Relaxed structures: P21/c MoO2(010) on Pa-3 SrN2O6(111)

4 cells of MoO2(010) on 1 of SrN2O6(111), with [100] along [10-1]; the film is strained by −1.6% and −3.6% in the plane and +3.1% along its normal. The learned potential PET-MAD placed the film on the substrate, for up to three pairs of terminations. DFT then relaxed up to 6 Å on each side of the interface, with the rest of the substrate held and the rest of the film rigid, and the same atoms of each slab alone.

The interface (40 Mo, 40 N, 200 O and 20 Sr atoms), relaxed in r2SCAN+rVV10:
300
Lattice="10.8668 0 0 -5.4334 9.411 0 0 0 48" pbc="T T F"
O 3.215 0.15 6.546
O 9.084 2.728 6.546
O -0.435 4.435 6.509
O 1.803 6.835 6.51
O -1.39 7.548 6.518
O 3.958 6.554 6.559
N -1.194 3.676 7.109
N 2.841 6.573 7.116
N -1.676 8.588 7.111
N 10.862 0.001 8.348
O 0.133 1.245 8.341
O 5.485 1.887 8.331
N 5.423 3.137 8.323
O 4.313 3.709 8.309
O 6.475 3.813 8.347
O -1.384 3.849 8.359
Sr 0.001 6.27 8.432
O 2.78 6.302 8.362
O -4.432 8.673 8.367
O -1.418 8.677 8.357
O 4.282 8.912 8.36
Sr 2.748 1.503 8.677
Sr 8.182 1.635 8.685
Sr 5.358 6.277 8.686
O 1.436 3.828 8.886
O -2.846 6.251 8.888
O 1.385 8.742 8.884
N 1.74 4.094 10.068
N -2.757 5.862 10.07
N 1.01 8.867 10.069
O 1.282 5.104 10.633
O -1.647 5.758 10.624
O 0.363 7.965 10.633
O 6.731 0.505 10.701
O 2.517 3.327 10.701
O 7.064 5.58 10.713
O 3.798 0.615 10.934
O 8.439 2.986 10.938
O 4.064 5.812 10.94
O 1.636 0.548 10.963
O 9.589 1.15 10.964
O 5.077 7.727 10.969
N 2.731 0.372 11.542
N 9.182 2.183 11.539
N 4.389 6.857 11.542
O -1.352 2.412 12.721
O 4.021 7.034 12.721
O -2.668 9.376 12.721
O 4.319 2.55 12.915
O 6.499 2.466 12.915
N 5.433 3.137 12.914
O 5.482 4.396 12.915
Sr 0 0 13.062
Sr 5.433 0 13.062
Sr -2.717 4.705 13.062
Sr 2.717 4.705 13.062
O -0.048 5.015 13.208
N 0 6.274 13.209
O -1.066 6.945 13.208
O 1.114 6.861 13.208
O 8.102 0.035 13.403
O 1.413 2.377 13.403
O 6.786 6.999 13.403
N 1.026 2.545 14.59
N -3.743 7.25 14.59
N 2.717 9.027 14.59
O 0.299 1.678 15.143
O -4.129 8.313 15.143
O 3.831 8.831 15.143
O 1.364 3.58 15.222
O -3.015 6.439 15.222
O 1.651 8.803 15.222
O -1.651 3.745 15.338
O 3.015 6.109 15.338
O -1.364 8.968 15.338
O 5.135 1.459 15.417
O 7.036 3.717 15.417
O 4.129 4.235 15.417
N 4.407 0.592 15.97
N 8.15 3.521 15.97
N 3.743 5.298 15.97
O 4.021 0.76 17.157
O 8.198 3.102 17.157
O 4.081 5.549 17.157
O 1.066 5.603 17.352
O -1.114 5.687 17.352
N 0 6.274 17.351
O 0.048 7.532 17.352
Sr 0 3.137 17.498
Sr 5.433 3.137 17.498
Sr -2.717 7.843 17.498
Sr 2.717 7.843 17.498
N 0 0 17.646
O 1.114 0.587 17.645
O 9.801 0.671 17.645
O 5.385 8.152 17.645
O 6.786 0.725 17.839
O 2.668 3.172 17.839
O 6.846 5.514 17.839
N 7.124 0.976 19.026
N 2.717 2.753 19.026
N 6.46 5.682 19.026
O 6.737 2.039 19.579
O 3.831 2.557 19.579
O 5.732 4.815 19.579
O 7.851 0.165 19.658
O 1.651 2.529 19.658
O 6.798 6.717 19.658
O -1.364 2.694 19.774
O 3.783 6.882 19.774
O -2.418 9.245 19.774
O -0.299 4.596 19.853
O 1.603 6.854 19.853
O -1.304 7.372 19.853
N -1.026 3.729 20.406
N 2.717 6.658 20.406
N -1.691 8.435 20.406
O -1.413 3.897 21.593
O 2.765 6.239 21.593
O -1.352 8.686 21.593
N 0 0 21.787
O 0.048 1.259 21.788
O -4.368 8.74 21.788
O 4.319 8.823 21.788
Sr 2.717 1.569 21.934
Sr 8.15 1.569 21.934
Sr 0 6.274 21.934
Sr 5.433 6.274 21.934
O 5.385 1.878 22.081
N 5.433 3.137 22.082
O 6.548 3.724 22.081
O 4.368 3.808 22.081
O 1.352 3.862 22.276
O -2.765 6.309 22.276
O 1.413 8.651 22.276
N 1.745 4.172 23.432
N -2.696 5.806 23.424
N 0.961 8.824 23.432
O 1.398 5.262 23.936
O -1.59 5.488 23.895
O 0.146 8.01 23.918
O 6.753 0.406 24.107
O 2.485 3.396 24.079
O 7.123 5.618 24.096
O 3.711 0.74 24.226
O 8.45 2.853 24.249
O 1.539 0.779 24.284
O 4.183 5.913 24.288
O 9.476 0.946 24.384
O 5.329 7.758 24.352
N 2.636 0.695 24.878
N 9.028 1.976 24.926
N 4.617 6.903 24.917
O 2.671 0.553 26.112
O 6.366 2.455 26.082
O 4.333 7.034 26.134
O 9.162 2.136 26.165
O -0.246 4.928 26.205
N -0.191 6.17 26.196
O -1.256 6.839 26.166
O 0.9 6.76 26.202
N 5.353 3.14 26.339
Sr -0.157 9.334 26.335
O 5.45 4.393 26.436
Sr 8.075 4.55 26.402
Sr 0.048 0.068 26.529
O 4.251 2.589 26.509
Sr 2.776 4.846 26.484
O 0.967 2.695 26.567
O -3.593 7.687 26.817
O 2.4 8.71 26.887
N 0.6 2.912 27.719
N -2.939 7.587 27.846
N 2.806 8.234 27.938
O -0.119 2.038 28.315
O 0.968 3.94 28.335
O 2.483 7.075 28.335
O -2.116 8.441 28.255
O -3.059 6.478 28.473
O 3.632 8.924 28.626
O 6.835 2.421 28.744
O 0.521 9.218 28.82
O -0.303 6.48 28.948
O 5.099 6.564 28.914
O 2.523 1.79 29.035
O -2.019 4.173 28.962
O 3.459 4.358 28.955
O -4.647 9.017 29.024
Mo 3.6 6.032 30.029
Mo 6.204 1.204 30.085
Mo 0.923 1.284 30.082
Mo 2.243 3.323 30.14
Mo -1.82 5.955 30.056
Mo -0.616 7.987 30.075
Mo 4.928 8.033 30.144
Mo 7.664 3.368 30.177
O 4.588 0.485 30.927
O 10.076 0.49 30.942
O 7.318 5.107 30.933
O 1.894 5.205 30.897
O 5.898 2.933 31.026
O 0.556 2.921 31.136
O -2.22 7.595 31.115
O 3.249 7.625 31.15
O 7.296 0.552 31.44
O 1.859 0.545 31.526
O -0.844 5.232 31.501
O 4.56 5.256 31.467
O 0.55 7.519 31.535
O 3.293 2.805 31.627
O 8.756 2.776 31.566
O 6.03 7.485 31.605
Mo 8.957 0.952 32.526
Mo 0.811 5.698 32.514
Mo 3.502 0.972 32.568
Mo -0.487 3.635 32.604
Mo 4.905 3.643 32.607
Mo 6.2 5.677 32.55
Mo -3.234 8.332 32.619
Mo 2.182 8.332 32.584
O -0.327 1.808 33.513
O 5.116 1.822 33.502
O -3.053 6.513 33.515
O 2.388 6.535 33.517
O 6.553 4.042 33.61
O 1.139 4.068 33.612
O -1.594 8.754 33.628
O 3.827 8.754 33.616
O 2.482 1.69 34.028
O 7.913 1.695 34.004
O -0.238 6.402 34.005
O 5.189 6.399 34.011
O -1.686 4.17 34.116
O 3.756 4.177 34.111
O -4.399 8.878 34.115
O 1.017 8.884 34.111
Mo 0.829 1.282 35.035
Mo 6.262 1.282 35.035
Mo -1.888 5.988 35.035
Mo 3.546 5.988 35.035
Mo 2.168 3.325 35.099
Mo 7.601 3.325 35.099
Mo -0.549 8.03 35.099
Mo 4.885 8.03 35.099
O 4.695 0.422 36.063
O 10.129 0.422 36.063
O 0.538 2.891 36.148
O 5.972 2.891 36.148
O 1.979 5.128 36.063
O 7.412 5.128 36.063
O -2.178 7.597 36.148
O 3.255 7.597 36.148
O 1.886 0.556 36.526
O 7.319 0.556 36.526
O -0.831 5.261 36.526
O 4.603 5.261 36.526
O 3.324 2.782 36.641
O 8.757 2.782 36.641
O 0.607 7.487 36.641
O 6.04 7.487 36.641
Mo 3.525 0.975 37.52
Mo 8.958 0.975 37.52
Mo 0.808 5.681 37.52
Mo 6.242 5.681 37.52
Mo -0.498 3.62 37.58
Mo 4.935 3.62 37.58
Mo -3.215 8.326 37.58
Mo 2.218 8.326 37.58
O -0.31 1.824 38.603
O 5.124 1.824 38.603
O -3.026 6.53 38.603
O 2.407 6.53 38.603
O 1.128 4.051 38.662
O 6.561 4.051 38.662
O -1.589 8.756 38.662
O 3.845 8.756 38.662
O 2.529 1.655 39.142
O 7.962 1.655 39.142
O -0.188 6.361 39.142
O 5.245 6.361 39.142
O -1.597 4.118 39.213
O 3.836 4.118 39.213
O -4.314 8.824 39.213
O 1.12 8.824 39.213
Mo 0.791 1.217 39.988
Mo 6.224 1.217 39.988
Mo -1.926 5.923 39.988
Mo 3.507 5.923 39.988
Mo 2.143 3.375 40.057
Mo 7.576 3.375 40.057
Mo -0.574 8.081 40.057
Mo 4.86 8.081 40.057
O 5.113 0.21 41.178
O 10.546 0.21 41.178
O 2.396 4.915 41.178
O 7.83 4.915 41.178
O 1.349 2.335 41.43
O 6.782 2.335 41.43
O -1.368 7.04 41.43
O 4.066 7.04 41.43

The strained slab of P21/c MoO2(010) alone (40 Mo and 80 O atoms), relaxed in r2SCAN+rVV10:
120
Lattice="10.8668 0 0 -5.4334 9.411 0 0 0 25.92" pbc="T T F"
O 1.851 2.106 6.747
O 7.285 2.106 6.747
O -0.866 6.811 6.747
O 4.568 6.811 6.747
O -2.231 4.41 6.757
O 3.202 4.411 6.757
O -4.948 9.116 6.757
O 0.486 9.116 6.758
Mo 0.791 1.126 8.022
Mo 6.225 1.126 8.022
Mo -1.925 5.832 8.022
Mo 3.508 5.832 8.022
Mo 2.228 3.419 8.093
Mo 7.662 3.419 8.093
Mo -0.488 8.125 8.093
Mo 4.945 8.125 8.093
O 4.453 0.522 8.692
O 9.886 0.522 8.692
O 0.425 2.949 8.747
O 5.858 2.949 8.747
O 1.736 5.227 8.692
O 7.169 5.227 8.692
O -2.292 7.655 8.747
O 3.141 7.655 8.747
O 1.799 0.542 9.445
O 7.233 0.542 9.445
O -0.917 5.247 9.445
O 4.516 5.247 9.445
O 3.301 2.8 9.502
O 8.735 2.8 9.502
O 0.584 7.506 9.502
O 6.018 7.506 9.502
Mo 3.507 0.93 10.451
Mo 8.941 0.93 10.451
Mo -0.479 3.585 10.496
Mo 4.954 3.585 10.496
Mo 0.79 5.636 10.451
Mo 6.224 5.636 10.451
Mo -3.196 8.291 10.496
Mo 2.237 8.291 10.496
O -0.266 1.758 11.35
O 5.167 1.758 11.35
O -2.983 6.464 11.35
O 2.45 6.464 11.35
O 1.191 3.98 11.456
O 6.625 3.98 11.456
O -1.525 8.685 11.456
O 3.908 8.685 11.456
O 2.534 1.642 11.921
O 7.967 1.642 11.921
O -0.183 6.348 11.921
O 5.251 6.348 11.921
O -1.623 4.126 11.996
O 3.81 4.126 11.996
O -4.34 8.831 11.996
O 1.093 8.831 11.996
Mo 0.87 1.238 12.922
Mo 6.304 1.238 12.922
Mo -1.847 5.944 12.922
Mo 3.587 5.944 12.922
Mo 2.209 3.281 12.986
Mo 7.643 3.281 12.986
Mo -0.508 7.987 12.986
Mo 4.926 7.987 12.986
O 4.736 0.379 13.95
O 10.17 0.379 13.95
O 0.58 2.847 14.035
O 6.013 2.847 14.035
O 2.02 5.084 13.95
O 7.453 5.084 13.95
O -2.137 7.553 14.035
O 3.296 7.553 14.035
O 1.927 0.512 14.414
O 7.36 0.512 14.414
O -0.79 5.218 14.414
O 4.644 5.218 14.414
O 3.365 2.738 14.529
O 8.798 2.738 14.529
O 0.648 7.443 14.529
O 6.081 7.443 14.529
Mo 3.566 0.931 15.407
Mo 8.999 0.931 15.407
Mo 0.849 5.637 15.407
Mo 6.283 5.637 15.407
Mo -0.457 3.576 15.467
Mo 4.976 3.576 15.467
Mo -3.174 8.282 15.467
Mo 2.26 8.282 15.467
O -0.268 1.781 16.491
O 5.165 1.781 16.491
O -2.985 6.486 16.491
O 2.448 6.486 16.491
O 1.169 4.007 16.55
O 6.603 4.007 16.55
O -1.548 8.712 16.55
O 3.886 8.712 16.55
O 2.57 1.611 17.03
O 8.003 1.611 17.03
O -0.147 6.317 17.03
O 5.287 6.317 17.03
O -1.556 4.074 17.101
O 3.877 4.074 17.101
O -4.273 8.78 17.101
O 1.161 8.78 17.101
Mo 0.832 1.173 17.875
Mo 6.265 1.173 17.875
Mo 2.184 3.332 17.945
Mo 7.617 3.332 17.945
Mo -1.885 5.879 17.875
Mo 3.548 5.879 17.875
Mo -0.533 8.037 17.945
Mo 4.901 8.037 17.945
O 5.154 0.166 19.065
O 10.587 0.166 19.065
O 2.437 4.871 19.065
O 7.871 4.871 19.065
O 1.39 2.291 19.318
O 6.823 2.291 19.318
O -1.327 6.997 19.318
O 4.107 6.997 19.318
